Relaxed structures: Imm2 Cu2SnTe3(010) on F-43m AlAs(100)

6 cells of Cu2SnTe3(010) on 10 of AlAs(100), with [100] along [02-1]; the film is strained by +4.9% and −2.9% in the plane and −1.3% along its normal. The learned potential PET-MAD placed the film on the substrate, for up to three pairs of terminations. DFT then relaxed up to 6 Å on each side of the interface, with the rest of the substrate held and the rest of the film rigid, and the same atoms of each slab alone.

The interface (70 Al, 70 As, 24 Cu, 12 Sn and 36 Te atoms), relaxed in r2SCAN+rVV10:
212
Lattice="-4.0073 12.0219 0 -12.0219 -4.0073 0 0 0 46.08" pbc="T T F"
As -6.008 -0.023 6.878
As -10.015 3.984 6.878
As -2.001 3.984 6.878
As -14.023 7.992 6.878
As -6.008 7.992 6.878
Al -12.547 0.002 8.674
Al -7.49 -0.001 8.67
Al -4.533 0.002 8.674
Al -11.498 4.006 8.67
Al -8.54 4.009 8.674
Al -3.483 4.006 8.67
Al -15.505 8.014 8.67
Al -12.547 8.017 8.674
Al -7.49 8.014 8.67
Al -4.533 8.017 8.674
As -12.018 -2.002 9.986
As -8.015 -2.003 9.989
As -12.022 2.004 9.989
As -8.011 2.005 9.986
As -4.007 2.004 9.989
As -12.018 6.012 9.986
As -8.015 6.012 9.989
As -4.003 6.012 9.986
As -8.011 10.02 9.986
As -4.007 10.019 9.989
Al -10.018 -1.98 11.417
Al -14.026 2.028 11.417
Al -10.017 1.98 11.415
Al -6.011 2.027 11.417
Al -2.003 1.98 11.415
Al -14.024 5.987 11.415
Al -10.018 6.035 11.417
Al -6.01 5.987 11.415
Al -10.017 9.994 11.415
Al -6.011 10.042 11.417
As -10.018 0 12.827
As -6.011 0 12.827
As -2.004 0 12.827
As -14.026 4.007 12.827
As -10.018 4.007 12.827
As -6.011 4.007 12.827
As -2.004 4.007 12.827
As -14.026 8.015 12.827
As -10.018 8.015 12.827
As -6.011 8.015 12.827
Al -12.022 0 14.244
Al -8.015 0 14.244
Al -4.007 0 14.244
Al 0 0 14.244
Al -12.022 4.007 14.244
Al -8.015 4.007 14.244
Al -4.007 4.007 14.244
Al -12.022 8.015 14.244
Al -8.015 8.015 14.244
Al -4.007 8.015 14.244
As -12.022 -2.004 15.66
As -8.015 -2.004 15.66
As -12.022 2.004 15.66
As -8.015 2.004 15.66
As -4.007 2.004 15.66
As -12.022 6.011 15.66
As -8.015 6.011 15.66
As -4.007 6.011 15.66
As -8.015 10.018 15.66
As -4.007 10.018 15.66
Al -10.018 -2.004 17.077
Al -6.011 -2.004 17.077
Al -10.018 2.004 17.077
Al -6.011 2.004 17.077
Al -2.004 2.004 17.077
Al -14.026 6.011 17.077
Al -10.018 6.011 17.077
Al -6.011 6.011 17.077
Al -2.004 6.011 17.077
Al -6.011 10.018 17.077
As -10.018 0 18.494
As -6.011 0 18.494
As -2.004 0 18.494
As -14.026 4.007 18.494
As -10.018 4.007 18.494
As -6.011 4.007 18.494
As -2.004 4.007 18.494
As -14.026 8.015 18.494
As -10.018 8.015 18.494
As -6.011 8.015 18.494
Al -12.022 0 19.911
Al -8.015 0 19.911
Al -4.007 0 19.911
Al 0 0 19.911
Al -12.022 4.007 19.911
Al -8.015 4.007 19.911
Al -4.007 4.007 19.911
Al -12.022 8.015 19.911
Al -8.015 8.015 19.911
Al -4.007 8.015 19.911
As -11.992 -1.994 21.329
As -8.056 -1.984 21.324
As -12.004 1.998 21.317
As -8.022 1.998 21.349
As -4.042 2.007 21.322
As -12.004 6.012 21.325
As -8.046 6.005 21.32
As -4.018 6.01 21.315
As -7.995 10.022 21.321
As -4.033 10.02 21.311
Al -6.027 -1.955 22.68
Al -14.017 1.993 22.705
Al -2.011 1.962 22.683
Al -6.039 6.036 22.712
Al -14.036 6.079 22.686
Al -10.018 -1.923 22.823
Al -10.029 1.94 22.78
Al -6.024 2.044 22.792
Al -10.022 5.975 22.789
Al -6.006 9.999 22.782
As -14.082 4.059 24.028
As -1.963 0.004 24.144
As -1.999 3.956 24.062
As -14.035 8.05 24.146
As -10.019 8.069 24.069
As -5.99 0.005 24.154
As -10.058 3.913 24.21
As -6.079 4.105 24.19
As -6.063 7.972 24.202
As -10.051 0.049 24.373
Al -12.159 4.002 25.503
Al -3.976 4.175 25.469
Al -3.989 7.905 25.516
Al -11.997 8.021 25.487
Al -12.002 -3.882 25.605
Al -3.959 -0.186 25.552
Al -8.106 8.239 25.583
Al -12.198 -0.16 25.705
Al -7.907 0.158 25.684
Al -8.075 3.979 25.684
As -11.884 6.007 26.88
As -3.695 6.024 27.049
Te -4.075 2.041 27.054
As -7.094 2.139 27.08
As -7.666 10.027 27.119
As -11.872 -2.068 27.229
Te -7.935 -2.007 27.243
Te -13.042 2.009 27.153
Te -9.049 6.122 27.199
Te -3.971 10.008 27.181
Cu -13.754 6.352 28.306
Cu -9.686 9.794 28.317
Te -9.955 2.012 28.409
Cu -1.882 2.403 28.394
Cu -8.29 4.01 28.506
Cu -0.981 0.143 28.698
Cu -7.643 1.669 29.337
Sn -10.042 -1.601 29.934
Sn -6.319 7.912 29.985
Sn -3.233 -0.088 30.179
Sn -4.686 4.072 30.19
Sn -12.221 6.438 30.437
Te -12.786 -0.492 30.539
Te -15.034 7.686 30.483
Te -13.704 3.906 30.59
Te -7.371 5.171 30.613
Te -8.755 9.435 30.645
Sn -11.563 2.101 30.716
Te -5.715 1.389 30.849
Te -8.479 -1.49 32.597
Te -5.128 8.544 32.629
Cu -7.606 0.915 32.69
Cu -8.933 4.975 32.704
Cu -2.99 7.144 32.721
Cu -10.335 9.133 32.726
Cu -4.288 10.979 32.714
Te -2.302 0.532 32.819
Te -9.66 2.504 32.771
Cu -1.722 3.013 32.848
Te -3.677 4.673 32.831
Te -10.881 6.625 32.928
Te -11.968 -0.412 34.566
Te -5.957 1.592 34.566
Te -13.304 3.595 34.566
Te -7.293 5.599 34.566
Te -14.64 7.603 34.566
Te -8.629 9.607 34.566
Cu -9.931 -1.96 34.696
Cu -3.921 0.044 34.696
Cu -11.267 2.047 34.696
Cu -5.256 4.051 34.696
Cu -12.603 6.055 34.696
Cu -6.592 8.058 34.696
Te -8.557 -1.506 36.844
Te -2.546 0.497 36.844
Te -9.893 2.501 36.844
Te -3.882 4.505 36.844
Te -11.228 6.508 36.844
Te -5.217 8.512 36.844
Sn -7.419 1.098 36.892
Sn -1.408 3.101 36.892
Sn -8.755 5.105 36.892
Sn -2.744 7.108 36.892
Sn -10.091 9.112 36.892
Sn -4.08 11.116 36.892
Cu -10.356 -2.122 38.488
Cu -4.345 -0.118 38.488
Cu -11.692 1.885 38.488
Cu -5.681 3.889 38.488
Cu -13.027 5.893 38.488
Cu -7.017 7.896 38.488
Te -12.094 -0.473 39.248
Te -6.083 1.531 39.248
Te -13.43 3.535 39.248
Te -7.419 5.538 39.248
Te -14.765 7.542 39.248
Te -8.754 9.546 39.248

The strained slab of Imm2 Cu2SnTe3(010) alone (24 Cu, 12 Sn and 36 Te atoms), relaxed in r2SCAN+rVV10:
72
Lattice="-4.0073 12.0219 0 -12.0219 -4.0073 0 0 0 25.6" pbc="T T F"
Te -8.435 -1.418 7.255
Te -2.424 0.585 7.255
Te -9.771 2.589 7.254
Te -3.76 4.592 7.255
Te -11.107 6.596 7.255
Te -5.096 8.599 7.255
Cu -8.058 0.933 8.017
Cu -2.048 2.937 8.018
Cu -9.394 4.94 8.017
Cu -3.383 6.944 8.018
Cu -10.729 8.948 8.017
Cu -4.719 10.951 8.018
Sn -9.782 -1.863 9.605
Te -12.268 -0.465 9.645
Sn -3.771 0.141 9.605
Te -6.257 1.538 9.645
Sn -11.117 2.144 9.604
Te -13.603 3.542 9.644
Sn -5.107 4.148 9.605
Te -7.593 5.546 9.645
Sn -12.453 6.152 9.605
Te -14.939 7.549 9.644
Sn -6.442 8.155 9.605
Te -8.928 9.553 9.645
Cu -7.621 1.087 11.793
Cu -1.61 3.091 11.793
Cu -8.957 5.094 11.793
Cu -2.946 7.098 11.793
Cu -10.293 9.102 11.793
Cu -4.282 11.106 11.793
Te -8.319 -1.372 11.924
Te -2.307 0.632 11.924
Te -9.654 2.635 11.923
Te -3.643 4.639 11.924
Te -10.99 6.643 11.924
Te -4.979 8.646 11.924
Te -11.995 -0.369 13.692
Te -5.984 1.634 13.692
Te -13.331 3.638 13.692
Te -7.32 5.642 13.692
Te -14.667 7.645 13.692
Te -8.656 9.649 13.692
Cu -9.958 -1.917 13.822
Cu -3.947 0.086 13.822
Cu -11.294 2.09 13.822
Cu -5.283 4.093 13.822
Cu -12.63 6.097 13.822
Cu -6.619 8.101 13.822
Te -8.583 -1.464 15.971
Te -2.572 0.54 15.971
Sn -7.446 1.14 16.019
Te -9.919 2.544 15.971
Sn -1.435 3.144 16.019
Te -3.908 4.547 15.971
Sn -8.782 5.147 16.019
Te -11.255 6.551 15.971
Sn -2.771 7.151 16.019
Te -5.244 8.555 15.971
Sn -10.117 9.155 16.019
Sn -4.106 11.158 16.019
Cu -10.383 -2.079 17.615
Cu -4.372 -0.076 17.615
Cu -11.718 1.928 17.615
Cu -5.707 3.932 17.615
Cu -13.054 5.935 17.615
Cu -7.043 7.939 17.615
Te -12.12 -0.43 18.375
Te -6.109 1.574 18.375
Te -13.456 3.577 18.375
Te -7.445 5.581 18.375
Te -14.792 7.585 18.375
Te -8.781 9.588 18.375

The interface (70 Al, 70 As, 24 Cu, 12 Sn and 36 Te atoms), relaxed in r2SCAN+rVV10:
212
Lattice="-4.0073 12.0219 0 -12.0219 -4.0073 0 0 0 44.8" pbc="T T F"
As -6.01 -0.279 7.127
As -10.018 0.286 7.129
As -2.003 0.286 7.129
As -10.017 3.728 7.127
As -2.002 3.728 7.127
As -14.025 4.293 7.129
As -6.011 4.293 7.129
As -14.024 7.735 7.127
As -6.01 7.735 7.127
As -10.018 8.3 7.129
Al -10.015 -2.001 7.306
Al -14.023 2.007 7.306
Al -6.008 2.007 7.306
Al -10.015 6.014 7.306
Al -6.008 10.021 7.306
Al -12.022 -0.003 8.599
Al -8.013 -0.002 8.599
Al -4.008 -0.003 8.599
Al -12.02 4.005 8.599
Al -8.015 4.005 8.599
Al -4.006 4.005 8.599
Al -12.022 8.012 8.599
Al -8.013 8.013 8.599
Al -4.008 8.012 8.599
Al -4.006 12.02 8.599
As -12.007 -2.007 10.049
As -8.03 -2.006 10.048
As -12.037 2.002 10.048
As -8 2 10.049
As -4.022 2.002 10.048
As -12.007 6.007 10.049
As -8.03 6.009 10.048
As -3.993 6.007 10.049
As -8 10.014 10.049
As -4.022 10.016 10.048
Al -10.018 -2.004 11.461
Al -6.011 -2.004 11.461
Al -10.018 2.004 11.461
Al -6.011 2.004 11.461
Al -2.004 2.004 11.461
Al -14.026 6.011 11.461
Al -10.018 6.011 11.461
Al -6.011 6.011 11.461
Al -2.004 6.011 11.461
Al -6.011 10.018 11.461
As -10.018 0 12.878
As -6.011 0 12.878
As -2.004 0 12.878
As -14.026 4.007 12.878
As -10.018 4.007 12.878
As -6.011 4.007 12.878
As -2.004 4.007 12.878
As -14.026 8.015 12.878
As -10.018 8.015 12.878
As -6.011 8.015 12.878
Al -12.022 0 14.295
Al -8.015 0 14.295
Al -4.007 0 14.295
Al 0 0 14.295
Al -12.022 4.007 14.295
Al -8.015 4.007 14.295
Al -4.007 4.007 14.295
Al -12.022 8.015 14.295
Al -8.015 8.015 14.295
Al -4.007 8.015 14.295
As -12.022 -2.004 15.712
As -8.015 -2.004 15.712
As -12.022 2.004 15.712
As -8.015 2.004 15.712
As -4.007 2.004 15.712
As -12.022 6.011 15.712
As -8.015 6.011 15.712
As -4.007 6.011 15.712
As -8.015 10.018 15.712
As -4.007 10.018 15.712
Al -10.018 -2.004 17.129
Al -6.011 -2.004 17.129
Al -10.018 2.004 17.129
Al -6.011 2.004 17.129
Al -2.004 2.004 17.129
Al -14.026 6.011 17.129
Al -10.018 6.011 17.129
Al -6.011 6.011 17.129
Al -2.004 6.011 17.129
Al -6.011 10.018 17.129
As -10.018 0 18.545
As -6.011 0 18.545
As -2.004 0 18.545
As -14.026 4.007 18.545
As -10.018 4.007 18.545
As -6.011 4.007 18.545
As -2.004 4.007 18.545
As -14.026 8.015 18.545
As -10.018 8.015 18.545
As -6.011 8.015 18.545
Al -4.008 0.007 19.943
Al -12.028 7.989 19.939
Al -8.016 7.983 19.947
Al -12.02 -0.021 19.988
Al 0.001 0.001 19.976
Al -8.023 0.053 19.96
Al -12.022 3.957 19.99
Al -8.031 4.047 19.95
Al -3.992 4.027 19.957
Al -3.995 8.015 19.963
As -8.111 -2.004 21.296
As -3.967 2.007 21.342
As -7.997 9.998 21.312
As -12.034 -2.025 21.433
As -8.056 2.077 21.37
As -12.008 5.995 21.382
As -8.01 6.017 21.406
As -3.981 6.024 21.379
As -4.026 10.016 21.39
As -11.987 1.952 21.456
Al -6.073 -1.952 22.585
Al -5.995 2.293 22.683
Al -2.004 5.881 22.843
Al -10.019 5.994 22.838
Al -14.022 6.073 22.789
Al -5.974 6.052 22.829
Al -6.051 9.876 22.816
Al -10.017 -2.001 22.86
Al -2.03 1.892 22.852
Al -9.975 2.008 22.922
As -6.169 0.14 23.789
As -13.876 3.967 24.135
As -9.759 8.13 24.135
As -1.952 -0.167 24.307
As -2.124 3.836 24.291
As -5.621 4.122 24.268
As -14.339 8.01 24.325
As -6.33 7.982 24.335
As -9.756 -0.003 24.363
As -10.155 4.053 24.361
Al -12.06 8.108 24.6
Al -4.087 8.283 24.909
Al -4.215 -0.387 24.963
Al -7.826 4.231 25.103
Al -11.946 -0.147 25.313
Cu -7.697 0.121 25.562
Cu -13.493 4.079 26.462
Cu -10.324 8.136 26.508
Cu -5.337 11.554 26.576
Cu -2.475 3.481 26.651
Cu -9.86 3.909 26.733
Te -5.812 -1.326 26.906
Te -12.255 -2.207 27.039
Te -7.708 2.307 27.015
Te -8.559 6.292 26.966
Te -3.507 9.668 27.049
Te -13.007 1.651 27.062
Te -11.874 7.889 28.669
Te -3.409 2.383 28.804
Sn -13.024 5.195 28.76
Te -4.576 6.177 28.766
Te -6.012 10.386 28.849
Sn -5.965 3.645 28.878
Sn -7.011 7.576 28.895
Sn -10.351 -2.602 29.033
Te -9.177 -0.057 28.958
Sn -4.504 -0.312 29.161
Te -10.445 4.034 29.2
Sn -11.512 1.449 29.381
Cu -1.992 2.532 31.029
Cu -3.357 6.595 31.004
Cu -10.699 8.479 30.962
Cu -7.959 0.533 31.122
Te -14.565 5.034 31.134
Cu -4.628 10.548 31.066
Te -8.538 7.101 31.211
Te -11.971 -3.02 31.265
Te -13.368 0.984 31.344
Te -7.217 2.966 31.282
Cu -9.12 4.638 31.293
Te -6.001 -1.079 31.357
Te -9.59 -0.005 32.995
Te -3.579 1.999 32.995
Te -10.926 4.003 32.995
Te -4.915 6.006 32.995
Te -12.262 8.01 32.995
Te -6.251 10.014 32.995
Cu -10.291 -2.466 33.125
Cu -4.28 -0.462 33.125
Cu -11.627 1.542 33.125
Cu -5.615 3.546 33.125
Cu -12.962 5.549 33.125
Cu -6.951 7.553 33.125
Te -11.663 -2.927 35.274
Te -5.652 -0.924 35.274
Sn -8.124 0.477 35.322
Te -12.998 1.08 35.274
Sn -2.113 2.481 35.322
Te -6.987 3.084 35.274
Sn -9.46 4.484 35.322
Te -14.334 5.087 35.274
Sn -3.449 6.488 35.322
Te -8.323 7.091 35.274
Sn -10.796 8.491 35.322
Sn -4.785 10.495 35.322
Cu -9.854 -2.34 36.917
Cu -3.843 -0.337 36.917
Cu -11.19 1.667 36.917
Cu -5.179 3.671 36.917
Cu -12.526 5.674 36.917
Cu -6.515 7.678 36.917
Te -9.453 0.022 37.678
Te -3.442 2.026 37.678
Te -10.789 4.029 37.678
Te -4.778 6.033 37.678
Te -12.125 8.036 37.678
Te -6.114 10.04 37.678
